Relaxed surfaces of Pt3Ni2 (Cmmm)

Miller indices refer to the conventional cell with roughly a = 19.3 Å, b = 3.9 Å, c = 3.7 Å. A slab's termination, or an adsorbate's site, needn't be the most stable one. Unless it was free, the lattice is the bulk crystal's, which may come from another functional.

A (511) slab (16 Ni and 24 Pt atoms, net moment 20.5 μB), relaxed in RPBE:
40
Lattice="5.4152 0 0 -1.5885 11.8298 0 0 0 20.9714" pbc="T T F"
Pt 2.658 1.537 7.103
Pt -0.063 1.575 7.137
Pt -0.277 10.93 7.125
Ni 1.256 3.919 7.239
Pt 3.944 3.936 7.199
Pt 2.493 6.25 7.217
Pt 1.089 8.586 7.194
Ni 3.846 8.619 7.239
Ni 2.446 10.989 7.202
Ni -0.17 6.274 7.25
Pt 0.015 0 9.374
Pt 2.721 0.017 9.394
Pt 1.326 2.425 9.428
Ni 4.031 2.399 9.391
Pt -0.086 4.739 9.407
Ni 2.627 4.735 9.396
Ni 1.21 7.079 9.392
Pt 3.916 7.066 9.396
Ni -0.191 9.428 9.359
Pt 2.516 9.396 9.359
Pt -0.113 7.857 11.543
Ni 1.404 0.854 11.613
Pt 4.112 0.886 11.612
Ni 0.003 3.204 11.579
Pt 2.713 3.217 11.576
Pt 1.299 5.544 11.565
Ni 4.001 5.548 11.575
Ni 2.597 7.884 11.581
Pt 1.198 10.283 11.598
Pt 3.907 10.266 11.577
Ni 2.782 1.663 13.732
Ni 1.383 4.008 13.721
Ni -0.043 6.363 13.733
Pt 0.124 1.696 13.777
Pt 4.135 4.032 13.755
Pt 2.685 6.347 13.772
Pt 1.276 8.708 13.834
Ni 2.594 11.123 13.77
Pt -0.099 11.182 13.847
Pt 3.97 8.746 13.868

A (511) slab with H added as an adsorbate (1 H, 32 Ni and 48 Pt atoms, net moment 39.9 μB), relaxed in RPBE with the first 40 atoms held:
81
Lattice="10.8305 0 0 -1.5885 11.8298 0 0 0 20.9714" pbc="T T F"
Pt 2.658 1.537 5.853
Pt 8.074 1.537 5.853
Pt -0.063 1.575 5.887
Pt 5.352 1.575 5.887
Pt 3.944 3.936 5.949
Pt 9.359 3.936 5.949
Pt 1.089 8.586 5.944
Pt 6.505 8.586 5.944
Pt -0.277 10.93 5.875
Pt 5.139 10.93 5.875
Ni 1.256 3.919 5.989
Ni 6.671 3.919 5.989
Ni -0.17 6.274 6
Pt 2.493 6.25 5.967
Ni 5.245 6.274 6
Pt 7.908 6.25 5.967
Ni 3.846 8.619 5.989
Ni 9.261 8.619 5.989
Ni 2.446 10.989 5.952
Ni 7.861 10.989 5.952
Pt 0.015 0 8.124
Pt 2.721 0.017 8.144
Pt 5.431 0 8.124
Pt 8.136 0.017 8.144
Ni 4.031 2.399 8.141
Ni 9.446 2.399 8.141
Ni 2.627 4.735 8.146
Ni 8.042 4.735 8.146
Ni 1.21 7.079 8.142
Pt 3.916 7.066 8.146
Ni 6.625 7.079 8.142
Pt 9.331 7.066 8.146
Ni -0.191 9.428 8.109
Pt 2.516 9.396 8.109
Ni 5.224 9.428 8.109
Pt 7.932 9.396 8.109
Pt 1.326 2.425 8.178
Pt 6.741 2.425 8.178
Pt -0.086 4.739 8.157
Pt 5.329 4.739 8.157
Ni 0.003 3.207 10.327
Pt 2.71 3.215 10.329
Ni 5.418 3.209 10.325
Pt 8.128 3.222 10.325
Pt 1.299 5.546 10.315
Ni 4.001 5.549 10.324
Pt 6.714 5.549 10.312
Ni 9.415 5.553 10.323
Pt -0.112 7.863 10.288
Ni 2.597 7.886 10.327
Pt 5.301 7.863 10.292
Ni 8.014 7.89 10.33
Pt 3.9 10.274 10.335
Pt 6.615 10.286 10.347
Pt 9.329 10.28 10.339
Ni 1.406 0.858 10.368
Pt 4.115 0.894 10.363
Ni 6.822 0.857 10.359
Pt 9.529 0.891 10.361
Pt 1.197 10.292 10.355
Pt 0.109 1.713 12.526
Ni 2.8 1.686 12.504
Pt 5.57 1.715 12.519
Ni 8.21 1.668 12.483
Ni 1.385 4.012 12.471
Pt 4.139 4.035 12.501
Ni 6.801 4.022 12.471
Pt 9.552 4.045 12.502
Pt 2.691 6.347 12.52
Ni -0.047 6.371 12.48
Ni 5.376 6.367 12.482
Pt 8.096 6.351 12.521
Ni 2.619 11.143 12.541
Ni 8.008 11.131 12.52
Pt 1.279 8.691 12.579
Pt 6.691 8.715 12.585
Pt 9.383 8.749 12.613
Pt 3.97 8.751 12.621
Pt 5.321 11.187 12.597
Pt -0.118 11.169 12.65
H 2.828 0.117 13.422

A (511) slab with H added as an adsorbate (1 H, 32 Ni and 48 Pt atoms, net moment 40 μB), relaxed in RPBE with the first 40 atoms held:
81
Lattice="10.8305 0 0 -1.5885 11.8298 0 0 0 20.9714" pbc="T T F"
Pt 2.658 1.537 5.853
Pt 8.074 1.537 5.853
Pt -0.063 1.575 5.887
Pt 5.352 1.575 5.887
Pt 3.944 3.936 5.949
Pt 9.359 3.936 5.949
Pt 1.089 8.586 5.944
Pt 6.505 8.586 5.944
Pt -0.277 10.93 5.875
Pt 5.139 10.93 5.875
Ni 1.256 3.919 5.989
Ni 6.671 3.919 5.989
Ni -0.17 6.274 6
Pt 2.493 6.25 5.967
Ni 5.245 6.274 6
Pt 7.908 6.25 5.967
Ni 3.846 8.619 5.989
Ni 9.261 8.619 5.989
Ni 2.446 10.989 5.952
Ni 7.861 10.989 5.952
Pt 0.015 0 8.124
Pt 2.721 0.017 8.144
Pt 5.431 0 8.124
Pt 8.136 0.017 8.144
Ni 4.031 2.399 8.141
Ni 9.446 2.399 8.141
Ni 2.627 4.735 8.146
Ni 8.042 4.735 8.146
Ni 1.21 7.079 8.142
Pt 3.916 7.066 8.146
Ni 6.625 7.079 8.142
Pt 9.331 7.066 8.146
Ni -0.191 9.428 8.109
Pt 2.516 9.396 8.109
Ni 5.224 9.428 8.109
Pt 7.932 9.396 8.109
Pt 1.326 2.425 8.178
Pt 6.741 2.425 8.178
Pt -0.086 4.739 8.157
Pt 5.329 4.739 8.157
Ni 0.003 3.204 10.332
Pt 2.707 3.218 10.327
Ni 5.416 3.204 10.328
Pt 8.129 3.219 10.321
Pt 1.299 5.546 10.312
Ni 4.001 5.549 10.324
Pt 6.712 5.545 10.312
Ni 9.416 5.551 10.321
Pt -0.11 7.861 10.287
Ni 2.597 7.888 10.328
Pt 5.304 7.862 10.291
Ni 8.011 7.885 10.328
Pt 3.906 10.27 10.327
Pt 9.323 10.27 10.332
Ni 1.396 0.859 10.376
Pt 4.106 0.89 10.363
Ni 6.817 0.858 10.362
Pt 9.532 0.893 10.369
Pt 1.193 10.293 10.354
Pt 6.618 10.293 10.354
Ni 2.792 1.676 12.484
Pt 5.529 1.698 12.529
Ni 8.171 1.683 12.476
Ni 1.379 4.025 12.467
Pt 4.133 4.036 12.505
Ni 6.793 4.011 12.467
Pt 9.545 4.045 12.497
Pt 8.087 6.344 12.522
Ni -0.042 6.367 12.479
Pt 2.687 6.351 12.519
Ni 5.37 6.364 12.481
Ni 2.6 11.126 12.52
Ni 7.998 11.117 12.54
Pt 0.103 1.735 12.578
Pt 1.281 8.711 12.582
Pt 3.973 8.748 12.619
Pt 6.692 8.715 12.587
Pt 9.386 8.714 12.612
Pt -0.078 11.154 12.639
Pt 5.312 11.187 12.598
H 0.177 0.138 13.492

A (511) slab with S added as an adsorbate (32 Ni, 48 Pt and 1 S atoms, net moment 38.9 μB), relaxed in RPBE with the first 40 atoms held:
81
Lattice="10.8305 0 0 -1.5885 11.8298 0 0 0 20.9714" pbc="T T F"
Pt 2.658 1.537 5.853
Pt 8.074 1.537 5.853
Pt -0.063 1.575 5.887
Pt 5.352 1.575 5.887
Pt 3.944 3.936 5.949
Pt 9.359 3.936 5.949
Pt 1.089 8.586 5.944
Pt 6.505 8.586 5.944
Pt -0.277 10.93 5.875
Pt 5.139 10.93 5.875
Ni 1.256 3.919 5.989
Ni 6.671 3.919 5.989
Ni -0.17 6.274 6
Pt 2.493 6.25 5.967
Ni 5.245 6.274 6
Pt 7.908 6.25 5.967
Ni 3.846 8.619 5.989
Ni 9.261 8.619 5.989
Ni 2.446 10.989 5.952
Ni 7.861 10.989 5.952
Pt 0.015 0 8.124
Pt 2.721 0.017 8.144
Pt 5.431 0 8.124
Pt 8.136 0.017 8.144
Ni 4.031 2.399 8.141
Ni 9.446 2.399 8.141
Ni 2.627 4.735 8.146
Ni 8.042 4.735 8.146
Ni 1.21 7.079 8.142
Pt 3.916 7.066 8.146
Ni 6.625 7.079 8.142
Pt 9.331 7.066 8.146
Ni -0.191 9.428 8.109
Pt 2.516 9.396 8.109
Ni 5.224 9.428 8.109
Pt 7.932 9.396 8.109
Pt 1.326 2.425 8.178
Pt 6.741 2.425 8.178
Pt -0.086 4.739 8.157
Pt 5.329 4.739 8.157
Ni 0.004 3.208 10.327
Pt 2.707 3.207 10.344
Ni 5.418 3.205 10.325
Pt 8.13 3.22 10.321
Pt 1.302 5.543 10.312
Ni 4.005 5.544 10.318
Pt 6.716 5.548 10.308
Ni 9.418 5.552 10.319
Pt -0.109 7.866 10.285
Ni 2.601 7.887 10.324
Pt 5.3 7.864 10.291
Ni 8.017 7.891 10.326
Pt 6.619 10.282 10.341
Ni 1.408 0.859 10.374
Pt 4.116 0.892 10.366
Ni 6.823 0.854 10.358
Pt 9.53 0.89 10.359
Pt 1.2 10.296 10.363
Pt 3.898 10.281 10.353
Pt 9.34 10.293 10.358
Pt 0.082 1.727 12.527
Ni 2.804 1.748 12.549
Pt 5.6 1.719 12.522
Ni 8.211 1.671 12.485
Ni 1.378 4.03 12.471
Ni 6.809 4.021 12.47
Pt 9.545 4.05 12.501
Pt 4.158 4.051 12.498
Pt 2.7 6.341 12.516
Pt 8.095 6.344 12.519
Ni -0.045 6.361 12.48
Ni 5.386 6.364 12.483
Ni 7.996 11.122 12.525
Pt 1.288 8.659 12.569
Pt 3.986 8.735 12.624
Pt 6.697 8.705 12.582
Pt 9.383 8.716 12.611
Ni 2.662 11.114 12.605
Pt 5.347 11.175 12.599
Pt -0.18 11.133 12.677
S 2.967 0.236 14.062

A (511) slab with S added as an adsorbate (32 Ni, 48 Pt and 1 S atoms, net moment 39.3 μB), relaxed in RPBE with the first 40 atoms held:
81
Lattice="10.8305 0 0 -1.5885 11.8298 0 0 0 20.9714" pbc="T T F"
Pt 2.658 1.537 5.853
Pt 8.074 1.537 5.853
Pt -0.063 1.575 5.887
Pt 5.352 1.575 5.887
Pt 3.944 3.936 5.949
Pt 9.359 3.936 5.949
Pt 1.089 8.586 5.944
Pt 6.505 8.586 5.944
Pt -0.277 10.93 5.875
Pt 5.139 10.93 5.875
Ni 1.256 3.919 5.989
Ni 6.671 3.919 5.989
Ni -0.17 6.274 6
Pt 2.493 6.25 5.967
Ni 5.245 6.274 6
Pt 7.908 6.25 5.967
Ni 3.846 8.619 5.989
Ni 9.261 8.619 5.989
Ni 2.446 10.989 5.952
Ni 7.861 10.989 5.952
Pt 0.015 0 8.124
Pt 2.721 0.017 8.144
Pt 5.431 0 8.124
Pt 8.136 0.017 8.144
Ni 4.031 2.399 8.141
Ni 9.446 2.399 8.141
Ni 2.627 4.735 8.146
Ni 8.042 4.735 8.146
Ni 1.21 7.079 8.142
Pt 3.916 7.066 8.146
Ni 6.625 7.079 8.142
Pt 9.331 7.066 8.146
Ni -0.191 9.428 8.109
Pt 2.516 9.396 8.109
Ni 5.224 9.428 8.109
Pt 7.932 9.396 8.109
Pt 1.326 2.425 8.178
Pt 6.741 2.425 8.178
Pt -0.086 4.739 8.157
Pt 5.329 4.739 8.157
Ni 0.007 3.204 10.341
Pt 2.709 3.214 10.337
Ni 5.419 3.204 10.322
Pt 8.132 3.221 10.316
Pt 1.302 5.543 10.311
Ni 4.005 5.548 10.322
Pt 6.716 5.548 10.31
Ni 9.418 5.553 10.319
Pt -0.108 7.865 10.285
Ni 2.598 7.887 10.325
Pt 5.306 7.863 10.287
Ni 8.019 7.891 10.328
Pt 3.907 10.269 10.321
Pt 6.624 10.291 10.34
Ni 1.4 0.861 10.376
Pt 4.108 0.894 10.375
Ni 6.827 0.856 10.356
Pt 9.549 0.908 10.379
Pt 1.192 10.298 10.37
Pt 9.339 10.287 10.351
Pt 5.574 1.708 12.522
Ni 8.186 1.676 12.482
Pt 4.162 4.045 12.499
Ni 6.806 4.021 12.469
Ni 1.374 4.057 12.459
Pt 9.533 4.052 12.5
Pt 2.699 6.346 12.517
Ni -0.04 6.364 12.478
Ni 5.382 6.37 12.481
Pt 8.098 6.351 12.518
Ni 2.653 11.098 12.506
Ni 7.974 11.1 12.501
Pt 0.036 1.703 12.629
Ni 2.875 1.692 12.569
Pt 1.291 8.686 12.583
Pt 3.983 8.737 12.614
Pt 6.698 8.712 12.579
Pt 9.392 8.729 12.615
Pt 5.321 11.181 12.59
Pt -0.071 11.116 12.72
S 1.596 1.052 14.176

A (511) slab with S added as an adsorbate (32 Ni, 48 Pt and 1 S atoms, net moment 38.8 μB), relaxed in RPBE with the first 40 atoms held:
81
Lattice="10.8305 0 0 -1.5885 11.8298 0 0 0 20.9714" pbc="T T F"
Pt 2.658 1.537 5.853
Pt 8.074 1.537 5.853
Pt -0.063 1.575 5.887
Pt 5.352 1.575 5.887
Pt 3.944 3.936 5.949
Pt 9.359 3.936 5.949
Pt 1.089 8.586 5.944
Pt 6.505 8.586 5.944
Pt -0.277 10.93 5.875
Pt 5.139 10.93 5.875
Ni 1.256 3.919 5.989
Ni 6.671 3.919 5.989
Ni -0.17 6.274 6
Pt 2.493 6.25 5.967
Ni 5.245 6.274 6
Pt 7.908 6.25 5.967
Ni 3.846 8.619 5.989
Ni 9.261 8.619 5.989
Ni 2.446 10.989 5.952
Ni 7.861 10.989 5.952
Pt 0.015 0 8.124
Pt 2.721 0.017 8.144
Pt 5.431 0 8.124
Pt 8.136 0.017 8.144
Ni 4.031 2.399 8.141
Ni 9.446 2.399 8.141
Ni 2.627 4.735 8.146
Ni 8.042 4.735 8.146
Ni 1.21 7.079 8.142
Pt 3.916 7.066 8.146
Ni 6.625 7.079 8.142
Pt 9.331 7.066 8.146
Ni -0.191 9.428 8.109
Pt 2.516 9.396 8.109
Ni 5.224 9.428 8.109
Pt 7.932 9.396 8.109
Pt 1.326 2.425 8.178
Pt 6.741 2.425 8.178
Pt -0.086 4.739 8.157
Pt 5.329 4.739 8.157
Pt 2.706 3.216 10.329
Ni 5.416 3.202 10.326
Pt 8.133 3.219 10.317
Pt 1.3 5.546 10.307
Ni 4.001 5.547 10.321
Pt 6.71 5.545 10.307
Ni 9.416 5.551 10.316
Pt -0.106 7.867 10.281
Ni 2.597 7.888 10.323
Pt 5.307 7.865 10.287
Ni 8.011 7.887 10.324
Pt 3.907 10.267 10.322
Pt 9.324 10.276 10.34
Ni 1.393 0.866 10.385
Pt 4.108 0.889 10.36
Ni 6.822 0.857 10.361
Pt 9.545 0.898 10.375
Ni 0.014 3.191 10.353
Pt 1.185 10.311 10.379
Pt 6.627 10.302 10.371
Ni 2.824 1.686 12.477
Pt 5.524 1.697 12.53
Ni 8.137 1.693 12.464
Ni 1.373 4.044 12.463
Pt 4.136 4.036 12.504
Ni 6.787 4.01 12.465
Pt 9.533 4.059 12.494
Pt 2.69 6.343 12.516
Pt 8.076 6.334 12.518
Ni -0.043 6.365 12.475
Ni 5.366 6.357 12.48
Ni 2.617 11.113 12.523
Pt 0.105 1.781 12.622
Pt 1.289 8.683 12.576
Pt 3.973 8.733 12.617
Pt 6.682 8.695 12.584
Pt 9.385 8.676 12.603
Ni 7.948 11.086 12.601
Pt 5.287 11.177 12.6
Pt -0.024 11.118 12.683
S -0.007 0.075 14.138
